Relaxed point defects in TiN2Zn (P3m1)

Each is one defect in a periodic cell, named by the atoms that it adds and removes. Nearby atoms may have rearranged, and its site needn't be the most stable one. Unless it was free, the lattice is the bulk crystal's, which may come from another functional.

Ti in place of one Zn atom (N32Ti17Zn15, charge +2), loosely relaxed in r2SCAN+rVV10:
64
Lattice="7.6451 2.6483 -5.1901 -1.529 7.945 -5.1901 7.6451 2.6483 5.1901" pbc="T T T"
Zn 6.107 8.792 -8.052
N 4.584 6.182 -6.151
N 7.635 6.173 -6.121
N 3.057 8.844 -6.131
N 6.117 8.834 -6.133
N 9.173 8.831 -6.141
N 10.699 11.475 -6.137
Ti 1.533 7.968 -5.299
Ti 6.037 5.365 -5.215
Ti 4.543 7.979 -5.2
Ti 7.608 7.993 -5.209
Ti 10.672 7.994 -5.217
Ti 9.192 10.613 -5.2
Ti 12.206 10.643 -5.208
N 3.074 7.058 -3.958
N 4.611 4.391 -3.934
N 6.136 7.024 -3.934
N 9.2 7.034 -3.948
N 0.021 7.137 -3.853
N 4.586 9.707 -3.94
N 7.642 9.686 -3.944
N 10.704 9.7 -3.944
N 12.257 12.333 -3.943
N 7.746 4.346 -3.837
Zn 3.071 3.52 -2.86
Zn 6.108 3.494 -2.864
Ti 9.195 3.513 -2.929
Zn 1.575 6.17 -2.871
Zn 4.595 6.159 -2.866
Zn 7.661 6.188 -2.872
Zn 10.72 6.202 -2.863
Zn 3.089 8.808 -2.868
Zn 6.121 8.791 -2.869
Zn 9.171 8.807 -2.878
Zn 12.236 8.814 -2.883
Zn 10.71 11.474 -2.869
N 1.526 0.886 -0.951
N 9.174 3.539 -0.978
N 3.067 3.529 -0.937
N 6.117 3.539 -0.937
N 4.592 6.184 -0.946
N 7.644 6.186 -0.947
N 10.704 6.186 -0.943
N 13.76 6.197 -0.939
N 6.127 8.83 -0.945
N 9.16 8.828 -0.946
Ti 1.52 2.724 -0.076
Ti 4.635 2.733 -0.028
Ti 7.639 2.659 0.026
Ti 9.155 5.302 0.032
Ti 12.192 5.346 -0.02
Ti 6.086 5.351 -0.012
Ti 7.627 7.902 -0.027
Ti 10.662 7.962 -0.008
N 10.715 4.404 1.241
N 2.994 1.705 1.342
N 4.612 4.38 1.253
N 7.683 4.403 1.253
N 6.142 7.043 1.257
N 9.181 7.065 1.256
Zn 6.151 3.541 2.333
Zn 9.193 3.503 2.324
Zn 7.655 6.164 2.34
Ti 7.589 2.656 5.103
